Relaxed surfaces of Rh3La5Se2 (P-3m1)

Miller indices refer to the conventional cell with roughly a = 4.3 Å, c = 17.2 Å. A slab's termination, or an adsorbate's site, needn't be the most stable one. Unless it was free, the lattice is the bulk crystal's, which may come from another functional.

A (0001) slab (5 La, 3 Rh and 2 Se atoms), relaxed in r2SCAN with the first 4 atoms held:
10
Lattice="4.2911 0 0 -2.1455 3.7162 0 0 0 30.4967" pbc="T T F"
La 0 2.477 13.409
Rh 0 0 15.003
La 2.146 1.239 16.502
Rh 0 0 18.043
Se 0 2.477 7.993
La 0 0 9.426
Se 2.146 1.239 11.42
La 0 2.477 19.558
Rh 0 0 21.202
La 2.146 1.239 22.568

A (10-12) slab (20 La, 12 Rh and 8 Se atoms), relaxed in r2SCAN:
40
Lattice="4.2911 0 0 0 18.508 0 0 0 29.3561" pbc="T T F"
La 0 13.236 8.118
Rh 2.146 11.415 8.493
La 0 9.339 8.978
Se 2.146 6.799 9.063
Rh 2.146 14.294 9.53
La 0 4.779 9.656
Se 2.146 2.617 9.92
La 0 0.138 10.452
Rh 2.146 16.9 10.741
La 2.146 11.738 11.231
La 0 15.021 11.423
Rh 0 9.757 11.697
La 2.146 7.787 12.161
Se 0 5.344 12.493
La 2.146 3.218 12.968
Rh 0 12.575 12.993
Se 0 1.126 13.423
La 2.146 17.288 13.8
Rh 0 15.342 14.269
La 0 10.132 14.579
La 2.146 13.453 14.777
Rh 2.146 8.244 15.087
La 0 6.297 15.557
Se 2.146 3.951 15.933
La 0 1.859 16.388
Rh 2.146 11.01 16.363
Se 2.146 18.241 16.863
La 0 15.798 17.195
Rh 2.146 13.828 17.659
La 2.146 8.564 17.933
La 0 11.847 18.125
Rh 0 6.685 18.615
La 2.146 4.939 18.904
Se 0 2.46 19.436
La 2.146 0.298 19.7
Rh 0 9.291 19.826
Se 0 16.786 20.293
La 2.146 14.246 20.378
Rh 0 12.17 20.863
La 2.146 10.35 21.238

A (10-13) slab (40 La, 24 Rh and 16 Se atoms), relaxed in r2SCAN:
80
Lattice="8.5821 0 0 2.1455 20.2878 0 0 0 28.0592" pbc="T T F"
Rh 8.578 0.067 8.192
La 6.436 17.247 8.945
La 2.144 17.715 8.9
Se 4.293 11.176 9.29
Se 8.586 11.173 9.291
Se 4.294 6.944 9.369
Se 8.589 6.944 9.361
Rh 4.33 15.7 9.366
Rh 8.543 15.699 9.365
Rh 8.57 2.666 9.528
La 2.151 9.11 9.529
La 6.438 9.104 9.521
Rh 4.27 2.735 9.649
La 2.125 4.499 9.573
La 6.488 4.505 9.575
La 2.147 13.625 9.603
La 6.439 13.585 9.611
La 2.138 0.586 9.68
La 6.435 0.584 9.683
Rh 8.511 18.25 10.786
Rh 4.359 18.251 10.785
La 4.285 15.622 12.166
La 8.588 15.621 12.167
La 4.288 2.504 12.444
La 8.579 2.493 12.449
Se 2.151 9.199 12.425
Se 6.435 9.197 12.416
Rh 2.146 13.642 12.377
Rh 6.438 13.613 12.411
Rh 2.146 0.467 12.538
Rh 6.431 0.467 12.538
La 4.293 7.022 12.484
La 8.584 7.031 12.491
Se 2.14 4.887 12.566
Se 6.445 4.885 12.563
La 4.297 11.63 12.55
La 8.581 11.629 12.551
La 6.435 18.827 12.732
La 2.145 18.85 12.678
Rh 2.146 16.234 14.029
Rh 6.436 16.173 14.03
La 2.147 13.58 15.327
La 6.437 13.557 15.381
La 2.14 0.489 15.509
La 6.437 0.49 15.509
Se 4.297 7.232 15.493
Se 8.574 7.235 15.496
Rh 4.291 11.652 15.521
Rh 8.588 11.653 15.521
Se 4.286 2.921 15.634
Se 8.583 2.923 15.643
La 2.143 5.097 15.575
La 6.434 5.088 15.568
La 2.148 9.615 15.615
La 6.44 9.626 15.61
Rh 2.144 18.794 15.649
Rh 6.436 18.766 15.682
La 4.297 16.786 15.893
La 8.576 16.786 15.892
Rh 4.223 14.157 17.274
Rh 8.653 14.158 17.273
Rh 2.166 9.385 18.411
La 4.299 11.534 18.379
La 8.584 11.536 18.377
La 2.143 18.822 18.448
La 4.285 3.009 18.53
La 8.581 3.015 18.538
La 4.312 7.62 18.486
La 8.531 7.614 18.484
Rh 6.449 9.453 18.531
La 6.435 18.782 18.456
Se 2.142 5.176 18.69
Se 6.43 5.175 18.698
Rh 4.252 16.707 18.694
Rh 8.621 16.709 18.694
Se 2.143 0.944 18.77
Se 6.432 0.946 18.768
La 2.146 15.16 19.115
La 6.438 14.692 19.159
Rh 6.441 12.053 19.867

A (10-14) slab (20 La, 12 Rh and 8 Se atoms), relaxed in r2SCAN with the first 15 atoms held:
40
Lattice="4.2911 0 0 0 22.5447 0 0 0 27.0369" pbc="T T F"
Rh 0 15.359 11.404
La 2.146 17.303 11.461
La 0 20.436 12.561
Rh 2.146 22.38 12.618
La 0 1.851 12.738
Se 2.146 4.241 13.187
La 0 6.372 13.408
Rh 0 17.644 13.408
Se 2.146 8.503 13.629
La 0 10.893 14.078
Rh 2.146 12.909 14.198
La 0 14.853 14.255
La 2.146 17.986 15.355
Rh 0 19.93 15.412
La 2.146 21.945 15.532
Rh 0 0.04 8.108
La 0 20.168 8.424
La 0 16.242 8.656
Rh 2.146 17.971 8.747
La 2.146 0.321 9.874
Rh 0 2.417 9.863
La 2.146 4.2 10.114
Se 0 6.661 10.295
Rh 2.146 20.108 10.578
La 2.146 8.764 10.734
Se 0 10.866 10.743
La 2.146 13.266 11.333
Se 0 1.862 15.994
La 2.146 4.057 16.288
Rh 2.146 15.04 16.377
Se 0 6.193 16.47
La 2.146 8.504 16.65
Rh 0 10.397 16.845
La 2.146 12.325 17.004
Rh 2.146 17.478 18.122
La 0 15.766 18.153
La 0 19.603 18.211
Se 2.146 21.884 18.814
La 0 1.461 18.902
Se 2.146 3.412 19.16
